Relaxed structures from a DFT study of K on Zn's site in ZnO (P63mc)

They can include metastable forms and reference structures, such as a clean host or a free molecule. Learned potentials proposed many of the starting structures, and made any amorphous part.

A periodic cell (KO150Zn149, charge -1), relaxed in DD-r2SCAN (23.1% exact exchange):
300
Lattice="16.1289 0 0 -8.0644 13.968 0 0 0 15.5288" pbc="T T T"
Zn 6.443 1.857 -0.001
Zn 12.91 1.857 -0.001
Zn -1.605 4.652 -0.001
Zn 4.829 4.652 -0.001
Zn 8.061 4.654 0
Zn 11.292 4.654 0
Zn -0.004 7.448 0
Zn 3.228 7.448 0
Zn 9.677 7.453 0
Zn -1.617 10.242 0
Zn 4.841 10.242 0
Zn -4.838 10.253 -0.001
Zn 8.063 10.253 -0.001
Zn -0.001 13.041 0
Zn 3.225 13.041 0
O -0.348 2.063 1.811
O 3.572 2.063 1.811
O -6.452 12.636 1.811
O 6.537 1.867 1.961
O 9.677 1.866 1.964
O 12.816 1.867 1.961
O -1.661 4.728 1.961
O 1.612 4.659 1.966
O 4.885 4.728 1.961
O 8.071 4.66 1.968
O 11.282 4.66 1.968
O -3.23 7.448 1.964
O 6.454 7.448 1.964
O 9.677 7.441 1.968
O 0.005 7.46 1.972
O 3.219 7.46 1.972
O -4.8 10.166 1.961
O -1.602 10.243 1.972
O 1.612 10.243 1.966
O 4.826 10.243 1.972
O 8.025 10.166 1.961
O -3.224 13.035 1.966
O 0.005 13.026 1.972
O 3.219 13.026 1.972
O 6.448 13.035 1.966
K 1.612 0.931 2.642
Zn 4.904 0.948 2.568
Zn 8.095 0.917 2.595
Zn 11.259 0.917 2.595
Zn 14.45 0.948 2.568
Zn 6.447 3.723 2.566
Zn 9.677 3.724 2.58
Zn 12.906 3.723 2.566
Zn -0.048 3.773 2.568
Zn 3.272 3.773 2.568
Zn 1.612 6.515 2.583
Zn 8.063 6.519 2.58
Zn 11.29 6.519 2.58
Zn -1.617 6.552 2.595
Zn 4.841 6.552 2.595
Zn -3.199 9.292 2.595
Zn 0.007 9.316 2.589
Zn 3.218 9.316 2.589
Zn 6.423 9.292 2.595
Zn 9.677 9.316 2.566
Zn -4.821 12.041 2.568
Zn 8.045 12.041 2.568
Zn -1.616 12.107 2.583
Zn 1.612 12.097 2.589
Zn 4.841 12.107 2.583
O 6.45 3.725 4.549
O 12.903 3.725 4.549
O 9.677 9.313 4.549
O 4.842 0.935 4.552
O 8.072 0.925 4.567
O 11.282 0.925 4.567
O 14.511 0.935 4.552
O -0.006 3.727 4.552
O 3.23 3.727 4.552
O 9.677 3.723 4.555
O -1.612 6.528 4.567
O 1.612 6.516 4.558
O 4.836 6.528 4.567
O 8.062 6.519 4.555
O 11.291 6.519 4.555
O -3.217 9.308 4.567
O 0.003 9.314 4.561
O 3.222 9.314 4.561
O 6.441 9.308 4.567
O -4.84 12.1 4.552
O -1.616 12.107 4.558
O 1.612 12.102 4.561
O 4.84 12.107 4.558
O 8.065 12.1 4.552
O 1.612 0.931 5.099
Zn -0.042 1.886 5.249
Zn 3.267 1.886 5.249
Zn 6.456 1.863 5.166
Zn 9.677 1.866 5.179
Zn 12.898 1.863 5.166
Zn 1.612 4.644 5.166
Zn -1.616 4.66 5.166
Zn 4.841 4.66 5.166
Zn 8.062 4.655 5.163
Zn 11.291 4.655 5.163
Zn -3.23 7.448 5.179
Zn 6.454 7.448 5.179
Zn 0.004 7.451 5.175
Zn 3.221 7.451 5.175
Zn 9.677 7.452 5.163
Zn -4.837 10.239 5.166
Zn -1.61 10.247 5.175
Zn 1.612 10.243 5.181
Zn 4.835 10.247 5.175
Zn 8.062 10.239 5.166
Zn -6.452 12.989 5.249
Zn -3.237 13.043 5.166
Zn -0.002 13.032 5.175
Zn 3.226 13.032 5.175
Zn 6.462 13.043 5.166
O 6.467 1.863 7.139
O 9.677 1.866 7.148
O 12.886 1.863 7.139
O -1.622 4.67 7.139
O 1.612 4.664 7.144
O 4.846 4.67 7.139
O 8.066 4.657 7.136
O 11.287 4.657 7.136
O -3.23 7.448 7.148
O 6.454 7.448 7.148
O 9.677 7.447 7.136
O -0.001 7.455 7.145
O 3.225 7.455 7.145
O -4.831 10.229 7.139
O -1.609 10.24 7.145
O 4.833 10.24 7.145
O 8.056 10.229 7.139
O -3.22 13.033 7.144
O 0.004 13.034 7.145
O 3.22 13.034 7.145
O 6.444 13.033 7.144
O -0.062 1.898 7.229
O 3.287 1.898 7.229
O 1.612 10.243 7.15
O -6.452 12.965 7.229
Zn 1.612 0.931 7.627
Zn 6.451 3.725 7.749
Zn 12.902 3.725 7.749
Zn 9.677 9.311 7.749
Zn 4.866 0.922 7.782
Zn 8.07 0.929 7.759
Zn 11.283 0.929 7.759
Zn 14.487 0.922 7.782
Zn 9.677 3.729 7.758
Zn -0.007 3.754 7.782
Zn 3.232 3.754 7.782
Zn -1.615 6.525 7.759
Zn 1.612 6.524 7.756
Zn 4.839 6.525 7.759
Zn 8.067 6.517 7.758
Zn 11.286 6.517 7.758
Zn -3.221 9.308 7.759
Zn 0.001 9.313 7.768
Zn 3.224 9.313 7.768
Zn 6.446 9.308 7.759
Zn -4.817 12.085 7.782
Zn -1.609 12.103 7.756
Zn 1.612 12.104 7.768
Zn 4.833 12.103 7.756
Zn 8.042 12.085 7.782
O 1.612 0.931 9.666
O 4.854 0.927 9.749
O 8.069 0.929 9.729
O 11.284 0.929 9.729
O 14.499 0.927 9.749
O -0.005 3.741 9.749
O 3.229 3.741 9.749
O 6.457 3.729 9.72
O 9.677 3.726 9.729
O 12.896 3.729 9.72
O -1.614 6.524 9.729
O 1.612 6.531 9.725
O 4.838 6.524 9.729
O 8.065 6.518 9.729
O 11.289 6.518 9.729
O -3.221 9.309 9.729
O 0.001 9.313 9.737
O 3.223 9.313 9.737
O 6.446 9.309 9.729
O 9.677 9.304 9.72
O -4.827 12.094 9.749
O -1.603 12.099 9.725
O 1.612 12.104 9.737
O 4.827 12.099 9.725
O 8.052 12.094 9.749
Zn 0.014 1.854 10.306
Zn 3.21 1.854 10.306
Zn 6.461 1.87 10.346
Zn 9.677 1.864 10.349
Zn 12.893 1.87 10.346
Zn -1.625 4.661 10.346
Zn 1.612 4.669 10.342
Zn 4.85 4.661 10.346
Zn 8.065 4.657 10.349
Zn 11.288 4.657 10.349
Zn -3.228 7.449 10.349
Zn 6.452 7.449 10.349
Zn 9.677 7.448 10.349
Zn -4.841 10.231 10.346
Zn 8.065 10.231 10.346
Zn -3.215 13.03 10.342
Zn 6.439 13.03 10.342
Zn -6.452 13.054 10.306
Zn -0.001 7.45 10.353
Zn 3.226 7.45 10.353
Zn -1.614 10.243 10.353
Zn 1.612 10.243 10.357
Zn 4.838 10.243 10.353
Zn 0 13.037 10.353
Zn 3.225 13.037 10.353
O 0.004 1.86 12.289
O 3.221 1.86 12.289
O 6.463 1.871 12.309
O 9.677 1.864 12.317
O 12.89 1.871 12.309
O -1.627 4.662 12.309
O 1.612 4.673 12.302
O 4.852 4.662 12.309
O 8.066 4.657 12.318
O 11.287 4.657 12.318
O -3.227 7.449 12.317
O 6.452 7.449 12.317
O 9.677 7.447 12.318
O 0 7.451 12.321
O 3.225 7.451 12.321
O -4.841 10.228 12.309
O -1.612 10.243 12.321
O 1.612 10.243 12.326
O 4.837 10.243 12.321
O 8.065 10.228 12.309
O -6.452 13.042 12.289
O -3.212 13.028 12.302
O 0 13.036 12.321
O 3.224 13.036 12.321
O 6.436 13.028 12.302
Zn 1.612 0.931 12.935
Zn 4.841 0.93 12.894
Zn 8.064 0.932 12.94
Zn 11.29 0.932 12.94
Zn 14.512 0.93 12.894
Zn -0.001 3.728 12.894
Zn 3.226 3.728 12.894
Zn 6.452 3.726 12.943
Zn 9.677 3.725 12.939
Zn 12.901 3.726 12.943
Zn -1.614 6.518 12.94
Zn 1.612 6.52 12.947
Zn 4.838 6.518 12.94
Zn 8.064 6.519 12.939
Zn 11.29 6.519 12.939
Zn -3.227 9.312 12.94
Zn -0.002 9.311 12.942
Zn 3.226 9.311 12.942
Zn 6.452 9.312 12.94
Zn 9.677 9.31 12.943
Zn -4.837 12.104 12.894
Zn -1.613 12.105 12.947
Zn 1.612 12.107 12.942
Zn 4.837 12.105 12.947
Zn 8.061 12.104 12.894
O 1.612 0.931 14.916
O 4.867 0.913 14.85
O 8.069 0.929 14.904
O 11.284 0.929 14.904
O 14.486 0.913 14.85
O 6.45 3.724 14.909
O 9.677 3.727 14.907
O 12.903 3.724 14.909
O 0.001 3.76 14.85
O 3.224 3.76 14.85
O -1.614 6.524 14.904
O 1.612 6.526 14.915
O 4.839 6.524 14.904
O 8.065 6.518 14.907
O 11.288 6.518 14.907
O -3.222 9.309 14.904
O 0 9.312 14.911
O 3.225 9.312 14.911
O 6.446 9.309 14.904
O 9.677 9.313 14.909
O -4.809 12.09 14.85
O -1.607 12.102 14.915
O 1.612 12.105 14.911
O 4.831 12.102 14.915
O 8.033 12.09 14.85
Zn -0.035 1.882 15.47
Zn 3.259 1.882 15.47
Zn 9.677 1.864 15.525
Zn 1.612 4.647 15.515
Zn -3.227 7.449 15.525
Zn 6.452 7.449 15.525
Zn 1.612 10.243 15.524
Zn -6.452 12.997 15.47
Zn -3.234 13.041 15.515
Zn 6.458 13.041 15.515

A periodic cell (KO150Zn149, charge -1), relaxed in r2SCAN:
300
Lattice="16.1778 0 0 -8.0889 14.0103 0 0 0 15.6339" pbc="T T T"
Zn 6.462 1.862 0.002
Zn 9.706 1.869 -0.001
Zn 12.95 1.862 0.002
Zn -1.609 4.666 0.002
Zn 4.843 4.666 0.002
Zn 8.085 4.669 0.003
Zn 11.327 4.669 0.003
Zn -3.237 7.472 -0.001
Zn -0.004 7.47 0.003
Zn 3.238 7.47 0.003
Zn 6.471 7.472 -0.001
Zn 9.706 7.476 0.003
Zn -4.853 10.285 0.002
Zn -1.622 10.272 0.003
Zn 4.856 10.272 0.003
Zn 8.087 10.285 0.002
Zn -0.001 13.08 0.003
Zn 3.235 13.08 0.003
O -0.351 2.07 1.819
O 3.585 2.07 1.819
O -6.472 12.672 1.819
O 6.558 1.873 1.971
O 9.706 1.872 1.974
O 12.854 1.873 1.971
O -1.667 4.744 1.971
O 1.617 4.672 1.977
O 4.901 4.744 1.971
O 8.096 4.675 1.978
O 11.316 4.675 1.978
O -3.24 7.47 1.974
O 0.006 7.483 1.982
O 3.228 7.483 1.982
O 6.474 7.47 1.974
O 9.706 7.463 1.978
O -4.815 10.196 1.971
O 8.049 10.196 1.971
O -1.606 10.275 1.982
O 1.617 10.274 1.976
O 4.84 10.275 1.982
O -3.235 13.075 1.977
O 0.005 13.065 1.982
O 3.229 13.065 1.982
O 6.469 13.075 1.977
Zn 8.12 0.919 2.616
Zn 11.292 0.919 2.616
Zn 4.919 0.951 2.587
Zn 14.493 0.951 2.587
Zn 6.467 3.734 2.585
Zn 9.706 3.736 2.6
Zn 12.945 3.734 2.585
Zn -0.049 3.785 2.587
Zn 3.283 3.785 2.587
Zn 1.617 6.535 2.604
Zn 8.088 6.538 2.6
Zn 11.324 6.539 2.6
Zn -1.621 6.574 2.616
Zn 4.855 6.574 2.616
Zn -3.207 9.32 2.616
Zn 0.007 9.345 2.61
Zn 3.227 9.345 2.61
Zn 6.441 9.32 2.616
Zn 9.706 9.345 2.585
Zn -4.836 12.077 2.587
Zn -1.622 12.144 2.604
Zn 1.617 12.133 2.61
Zn 4.856 12.144 2.604
Zn 8.07 12.077 2.587
K 1.617 0.934 2.669
O 4.856 0.938 4.578
O 8.096 0.928 4.595
O 11.316 0.928 4.595
O 14.556 0.938 4.578
O -0.006 3.737 4.578
O 3.24 3.737 4.578
O 6.47 3.736 4.575
O 9.706 3.735 4.582
O 12.942 3.736 4.575
O -1.617 6.548 4.595
O 1.617 6.535 4.586
O 4.851 6.548 4.595
O 8.087 6.539 4.582
O 11.325 6.539 4.582
O -3.227 9.337 4.595
O 0.003 9.342 4.589
O 3.231 9.342 4.589
O 6.461 9.337 4.595
O 9.706 9.341 4.575
O -4.856 12.138 4.578
O -1.621 12.144 4.586
O 1.617 12.138 4.589
O 4.855 12.144 4.586
O 8.09 12.138 4.578
O 1.617 0.934 5.138
Zn 6.475 1.869 5.203
Zn 9.706 1.872 5.217
Zn 12.937 1.869 5.203
Zn -1.621 4.674 5.203
Zn 1.617 4.657 5.204
Zn 4.855 4.674 5.203
Zn 8.086 4.669 5.2
Zn 11.326 4.669 5.2
Zn -3.24 7.47 5.217
Zn 0.004 7.473 5.213
Zn 3.23 7.473 5.213
Zn 6.474 7.47 5.217
Zn 9.706 7.475 5.2
Zn -4.852 10.27 5.203
Zn -1.615 10.278 5.213
Zn 1.617 10.274 5.219
Zn 4.849 10.278 5.213
Zn 8.086 10.27 5.203
Zn -3.247 13.083 5.204
Zn -0.002 13.072 5.213
Zn 3.236 13.072 5.213
Zn 6.481 13.083 5.204
Zn -0.044 1.893 5.288
Zn 3.278 1.893 5.288
Zn -6.472 13.026 5.288
O 6.487 1.868 7.183
O 9.706 1.872 7.193
O 12.925 1.868 7.183
O -1.626 4.684 7.183
O 1.617 4.677 7.188
O 4.861 4.684 7.183
O 8.09 4.671 7.181
O 11.322 4.671 7.181
O -3.24 7.47 7.193
O -0.001 7.478 7.191
O 3.235 7.478 7.191
O 6.474 7.47 7.193
O 9.706 7.47 7.181
O -4.846 10.26 7.183
O -1.614 10.271 7.191
O 1.617 10.274 7.196
O 4.848 10.271 7.191
O 8.08 10.26 7.183
O -3.23 13.073 7.188
O 0.004 13.074 7.191
O 3.23 13.074 7.191
O 6.464 13.073 7.188
O -0.063 1.904 7.276
O 3.298 1.904 7.276
O -6.472 13.004 7.276
Zn 1.617 0.934 7.682
Zn 4.882 0.925 7.838
Zn 8.094 0.932 7.815
Zn 11.318 0.932 7.815
Zn 14.53 0.925 7.838
Zn 6.471 3.736 7.804
Zn 9.706 3.74 7.813
Zn 12.941 3.736 7.804
Zn -0.007 3.766 7.838
Zn 3.241 3.766 7.838
Zn -1.619 6.545 7.815
Zn 1.617 6.544 7.812
Zn 4.854 6.545 7.815
Zn 8.092 6.536 7.813
Zn 11.32 6.536 7.813
Zn -3.231 9.336 7.815
Zn 0.001 9.341 7.824
Zn 3.233 9.341 7.824
Zn 6.465 9.336 7.815
Zn 9.706 9.34 7.804
Zn -4.831 12.122 7.838
Zn -1.614 12.14 7.812
Zn 1.617 12.141 7.824
Zn 4.848 12.14 7.812
Zn 8.065 12.122 7.838
O 1.617 0.934 9.727
O 4.869 0.93 9.813
O 8.093 0.931 9.792
O 11.319 0.931 9.792
O 14.543 0.93 9.813
O 6.477 3.74 9.782
O 9.706 3.737 9.791
O 12.935 3.74 9.782
O -0.005 3.752 9.813
O 3.239 3.752 9.813
O -1.619 6.544 9.792
O 4.853 6.544 9.792
O 8.089 6.538 9.791
O 11.323 6.538 9.791
O 1.617 6.551 9.788
O -3.231 9.337 9.792
O 0.001 9.341 9.8
O 3.233 9.341 9.8
O 6.465 9.337 9.792
O 9.706 9.333 9.782
O -4.842 12.131 9.813
O -1.607 12.136 9.788
O 1.617 12.141 9.8
O 4.842 12.136 9.788
O 8.076 12.131 9.813
Zn 0.015 1.859 10.379
Zn 3.219 1.859 10.379
Zn 6.48 1.876 10.419
Zn 9.706 1.87 10.422
Zn 12.932 1.876 10.419
Zn -1.63 4.675 10.419
Zn 1.617 4.684 10.416
Zn 4.865 4.675 10.419
Zn 8.09 4.671 10.422
Zn 11.322 4.671 10.422
Zn -3.238 7.471 10.422
Zn -0.001 7.472 10.426
Zn 3.235 7.472 10.426
Zn 6.472 7.471 10.422
Zn 9.706 7.471 10.422
Zn -4.856 10.262 10.419
Zn -1.619 10.274 10.426
Zn 1.617 10.274 10.43
Zn 4.853 10.274 10.426
Zn 8.09 10.262 10.419
Zn -6.472 13.095 10.379
Zn -3.224 13.07 10.416
Zn 0 13.077 10.426
Zn 3.234 13.077 10.426
Zn 6.459 13.07 10.416
O 0.004 1.865 12.37
O 3.23 1.865 12.37
O 6.483 1.877 12.39
O 9.706 1.869 12.397
O 12.929 1.877 12.39
O -1.632 4.677 12.39
O 1.617 4.687 12.383
O 4.867 4.676 12.39
O 8.09 4.671 12.398
O 11.322 4.671 12.398
O -3.237 7.472 12.397
O 0 7.474 12.402
O 3.235 7.474 12.402
O 6.471 7.472 12.397
O 9.706 7.47 12.398
O -4.855 10.259 12.39
O -1.617 10.274 12.402
O 1.617 10.274 12.407
O 4.851 10.274 12.402
O 8.09 10.259 12.39
O -6.472 13.082 12.37
O -3.222 13.068 12.383
O 0 13.075 12.402
O 3.234 13.075 12.402
O 6.456 13.068 12.383
Zn 1.617 0.934 13.026
Zn 4.856 0.933 12.985
Zn 8.088 0.935 13.03
Zn 11.324 0.935 13.03
Zn 14.556 0.933 12.985
Zn -0.001 3.739 12.985
Zn 3.235 3.739 12.985
Zn 6.472 3.737 13.034
Zn 9.706 3.736 13.029
Zn 12.94 3.737 13.034
Zn -1.619 6.538 13.03
Zn 1.617 6.539 13.039
Zn 4.853 6.538 13.03
Zn 8.088 6.538 13.029
Zn 11.324 6.538 13.029
Zn -3.237 9.34 13.03
Zn -0.002 9.339 13.033
Zn 3.236 9.339 13.033
Zn 6.471 9.34 13.03
Zn 9.706 9.338 13.034
Zn -4.852 12.14 12.985
Zn -1.617 12.142 13.039
Zn 1.617 12.144 13.033
Zn 4.852 12.142 13.039
Zn 8.086 12.14 12.985
O 4.882 0.915 14.948
O 14.53 0.915 14.948
O 0.001 3.771 14.948
O 3.233 3.771 14.948
O -4.823 12.127 14.948
O 8.057 12.127 14.948
O 1.617 0.934 15.014
O 8.093 0.932 15.002
O 11.319 0.932 15.002
O 6.469 3.735 15.007
O 9.706 3.738 15.004
O 12.943 3.735 15.007
O -1.619 6.544 15.002
O 1.617 6.546 15.013
O 4.853 6.544 15.002
O 8.09 6.537 15.004
O 11.322 6.537 15.004
O -3.232 9.337 15.002
O -0.001 9.34 15.009
O 3.235 9.34 15.009
O 6.466 9.337 15.002
O 9.706 9.342 15.007
O -1.612 12.139 15.013
O 1.617 12.142 15.009
O 4.846 12.139 15.013
Zn -0.034 1.888 15.577
Zn 3.269 1.888 15.577
Zn 1.617 4.661 15.625
Zn 1.617 10.274 15.632
Zn -6.472 13.038 15.577
Zn -3.244 13.081 15.625
Zn 6.478 13.081 15.625

A periodic cell (KO150Zn149, net moment 1 μB), relaxed in HSEsol:
300
Lattice="16.0773 0 0 -8.0386 13.9233 0 0 0 15.5023" pbc="T T T"
Zn -1.599 4.637 0
Zn 4.813 4.637 0
O -0.294 2.032 1.841
O 3.508 2.032 1.841
O -6.432 12.461 1.783
O -4.813 10.142 1.945
O 8.027 10.142 1.945
O 6.504 1.862 1.954
O 9.646 1.86 1.955
O 12.788 1.862 1.954
O 8.044 4.64 1.958
O 11.248 4.64 1.958
O -1.646 4.703 1.956
O 1.607 4.655 1.963
O 4.86 4.703 1.956
O -3.225 7.426 1.956
O 0.001 7.443 1.965
O 3.213 7.443 1.965
O 6.439 7.426 1.956
O 9.646 7.405 1.958
O -1.611 10.22 1.967
O 1.607 10.216 1.96
O 4.825 10.22 1.967
O -3.227 13.001 1.963
O 0.004 12.992 1.963
O 3.21 12.992 1.963
O 6.441 13.001 1.963
K 1.607 0.785 2.55
Zn 8.067 0.922 2.592
Zn 11.225 0.922 2.592
Zn 4.886 0.964 2.583
Zn 14.405 0.964 2.583
Zn 6.425 3.714 2.566
Zn 9.646 3.711 2.576
Zn 12.866 3.714 2.566
Zn -0.033 3.759 2.577
Zn 3.247 3.759 2.577
Zn -1.609 6.526 2.589
Zn 1.607 6.506 2.58
Zn 4.823 6.526 2.589
Zn 8.035 6.484 2.579
Zn 11.257 6.484 2.579
Zn 9.646 9.24 2.585
Zn -3.185 9.252 2.59
Zn 0.004 9.293 2.583
Zn 3.21 9.293 2.583
Zn 6.399 9.252 2.59
Zn -4.695 11.941 2.621
Zn 7.909 11.941 2.621
Zn -1.597 12.077 2.583
Zn 1.607 12.065 2.584
Zn 4.811 12.077 2.583
O -0.006 3.725 4.55
O 3.22 3.725 4.55
O 6.429 3.716 4.54
O 9.646 3.714 4.544
O 12.862 3.716 4.54
O 1.607 6.505 4.547
O 8.038 6.502 4.544
O 11.254 6.502 4.544
O -3.219 9.29 4.549
O -0.002 9.292 4.547
O 3.216 9.292 4.547
O 6.433 9.29 4.549
O 9.646 9.286 4.547
O -4.832 12.065 4.548
O -1.62 12.075 4.547
O 1.607 12.069 4.548
O 4.834 12.075 4.547
O 8.046 12.065 4.548
O 4.825 0.933 4.551
O 8.043 0.926 4.555
O 11.249 0.926 4.555
O 14.466 0.933 4.551
O -1.611 6.514 4.553
O 4.825 6.514 4.553
O 1.607 0.927 4.964
Zn -0.025 1.884 5.226
Zn 3.239 1.884 5.226
Zn 6.435 1.863 5.165
Zn 9.646 1.862 5.17
Zn 12.856 1.863 5.165
Zn 1.607 4.641 5.163
Zn 8.037 4.641 5.157
Zn 11.255 4.641 5.157
Zn -1.612 4.652 5.161
Zn 4.826 4.652 5.161
Zn -3.22 7.429 5.171
Zn 0.002 7.433 5.165
Zn 3.212 7.433 5.165
Zn 6.434 7.429 5.171
Zn 9.646 7.421 5.167
Zn -4.826 10.203 5.188
Zn -1.608 10.218 5.168
Zn 1.607 10.214 5.169
Zn 4.822 10.218 5.168
Zn 8.04 10.203 5.188
Zn -3.221 13.012 5.182
Zn -0.002 12.995 5.168
Zn 3.216 12.995 5.168
Zn 6.435 13.012 5.182
Zn -6.432 12.971 5.266
O 6.44 1.857 7.13
O 9.646 1.86 7.132
O 12.851 1.857 7.13
O 8.04 4.644 7.122
O 11.251 4.644 7.122
O -1.615 4.655 7.127
O 1.607 4.651 7.133
O 4.829 4.655 7.127
O -3.22 7.43 7.132
O -0.002 7.435 7.128
O 3.216 7.435 7.128
O 6.434 7.43 7.132
O 9.646 7.428 7.129
O -4.821 10.206 7.143
O -1.608 10.212 7.13
O 1.607 10.214 7.131
O 4.822 10.212 7.13
O 8.035 10.206 7.143
O -3.217 12.993 7.144
O 0.001 12.994 7.13
O 3.213 12.994 7.13
O 6.431 12.993 7.144
O -0.041 1.883 7.202
O 3.255 1.883 7.202
O -6.432 12.946 7.223
Zn 1.607 0.937 7.682
Zn 8.043 0.928 7.748
Zn 11.249 0.928 7.748
Zn 6.431 3.716 7.74
Zn 9.646 3.717 7.745
Zn 12.86 3.716 7.74
Zn -1.608 6.506 7.746
Zn 1.607 6.508 7.742
Zn 4.822 6.506 7.746
Zn 8.039 6.496 7.747
Zn 11.253 6.496 7.747
Zn -1.603 12.066 7.75
Zn 4.817 12.066 7.75
Zn 4.841 0.929 7.772
Zn 14.45 0.929 7.772
Zn -0.006 3.738 7.765
Zn 3.22 3.738 7.765
Zn -3.209 9.28 7.756
Zn 0.001 9.287 7.752
Zn 3.213 9.287 7.752
Zn 6.423 9.28 7.756
Zn 9.646 9.279 7.757
Zn -4.807 12.055 7.795
Zn 1.607 12.068 7.752
Zn 8.021 12.055 7.795
O 1.607 0.925 9.692
O 4.833 0.926 9.735
O 8.041 0.926 9.711
O 11.25 0.926 9.711
O 14.459 0.926 9.735
O -0.004 3.724 9.729
O 3.218 3.724 9.729
O 6.435 3.716 9.703
O 9.646 3.714 9.709
O 12.857 3.716 9.703
O -1.607 6.503 9.709
O 1.607 6.51 9.705
O 4.821 6.503 9.709
O 8.037 6.497 9.711
O 11.254 6.497 9.711
O -3.211 9.28 9.718
O 0 9.285 9.715
O 3.214 9.285 9.715
O 6.425 9.28 9.718
O 9.646 9.275 9.718
O -1.6 12.063 9.712
O 1.607 12.066 9.715
O 4.814 12.063 9.712
O -4.818 12.058 9.755
O 8.032 12.058 9.755
Zn 0.008 1.855 10.312
Zn 3.206 1.855 10.312
Zn 6.44 1.865 10.328
Zn 9.646 1.858 10.329
Zn 12.851 1.865 10.328
Zn -1.617 4.646 10.326
Zn 4.831 4.646 10.326
Zn 8.039 4.64 10.33
Zn 11.252 4.64 10.33
Zn 1.607 4.655 10.322
Zn -3.215 7.421 10.331
Zn 0 7.428 10.332
Zn 3.214 7.428 10.332
Zn 6.429 7.421 10.331
Zn 9.646 7.416 10.333
Zn -4.822 10.194 10.338
Zn -1.605 10.21 10.336
Zn 1.607 10.211 10.335
Zn 4.819 10.21 10.336
Zn 8.036 10.194 10.338
Zn -6.432 13.01 10.331
Zn -3.201 12.994 10.333
Zn 0.002 12.997 10.334
Zn 3.212 12.997 10.334
Zn 6.415 12.994 10.333
O 0.005 1.853 12.29
O 3.209 1.853 12.29
O 6.44 1.863 12.288
O 9.646 1.857 12.291
O 12.851 1.863 12.288
O -1.618 4.644 12.286
O 4.832 4.644 12.286
O 8.039 4.638 12.293
O 11.252 4.638 12.293
O 1.607 4.656 12.28
O -3.215 7.419 12.295
O 0 7.428 12.295
O 3.214 7.428 12.295
O 6.429 7.419 12.295
O 9.646 7.415 12.297
O -4.822 10.189 12.301
O -1.605 10.21 12.3
O 1.607 10.211 12.3
O 4.819 10.21 12.3
O 8.036 10.189 12.301
O -6.432 12.995 12.319
O -3.2 12.988 12.292
O 0.001 12.995 12.297
O 3.213 12.995 12.297
O 6.414 12.988 12.292
Zn 1.607 0.939 12.926
Zn 4.83 0.93 12.883
Zn 8.04 0.93 12.913
Zn 11.252 0.93 12.913
Zn 14.461 0.93 12.883
Zn 0 3.723 12.88
Zn 3.214 3.723 12.88
Zn 6.43 3.714 12.917
Zn 9.646 3.711 12.913
Zn 12.861 3.714 12.917
Zn -1.604 6.494 12.914
Zn 1.607 6.5 12.92
Zn 4.818 6.494 12.914
Zn 8.035 6.49 12.913
Zn 11.256 6.49 12.913
Zn -3.205 9.271 12.912
Zn 0.002 9.28 12.918
Zn 3.212 9.28 12.918
Zn 6.419 9.271 12.912
Zn 9.646 9.266 12.913
Zn -4.803 12.053 12.87
Zn -1.598 12.064 12.923
Zn 1.607 12.067 12.916
Zn 4.813 12.064 12.923
Zn 8.017 12.053 12.87
O 4.845 0.911 14.838
O 14.447 0.911 14.838
O 0.006 3.74 14.833
O 3.208 3.741 14.833
O -4.791 12.036 14.845
O 8.005 12.036 14.845
O 1.607 0.903 14.93
O 8.042 0.926 14.874
O 11.249 0.926 14.874
O 6.425 3.711 14.879
O 9.646 3.713 14.876
O 12.867 3.711 14.879
O -1.603 6.498 14.875
O 1.607 6.505 14.883
O 4.817 6.498 14.875
O 8.036 6.491 14.877
O 11.255 6.491 14.877
O -3.201 9.269 14.877
O 0.001 9.282 14.883
O 3.213 9.282 14.883
O 6.416 9.269 14.877
O 9.646 9.27 14.88
O -1.602 12.062 14.889
O 1.607 12.066 14.881
O 4.816 12.062 14.889
Zn -6.432 12.933 15.315
Zn -0.045 1.888 15.462
Zn 3.259 1.888 15.462
Zn 6.429 1.853 15.498
Zn 9.646 1.857 15.496
Zn 12.862 1.853 15.498
Zn 1.607 4.641 15.497
Zn 8.034 4.632 15.498
Zn 11.257 4.632 15.498
Zn -3.211 7.41 15.493
Zn -0.001 7.424 15.501
Zn 3.215 7.424 15.501
Zn 6.425 7.41 15.493
Zn 9.646 7.408 15.495
Zn -4.812 10.182 15.474
Zn -1.603 10.207 15.5
Zn 1.607 10.211 15.497
Zn 4.817 10.207 15.5
Zn 8.026 10.182 15.474
Zn -3.208 13.002 15.486
Zn 0.004 13.001 15.497
Zn 3.21 13.001 15.497
Zn 6.422 13.002 15.486
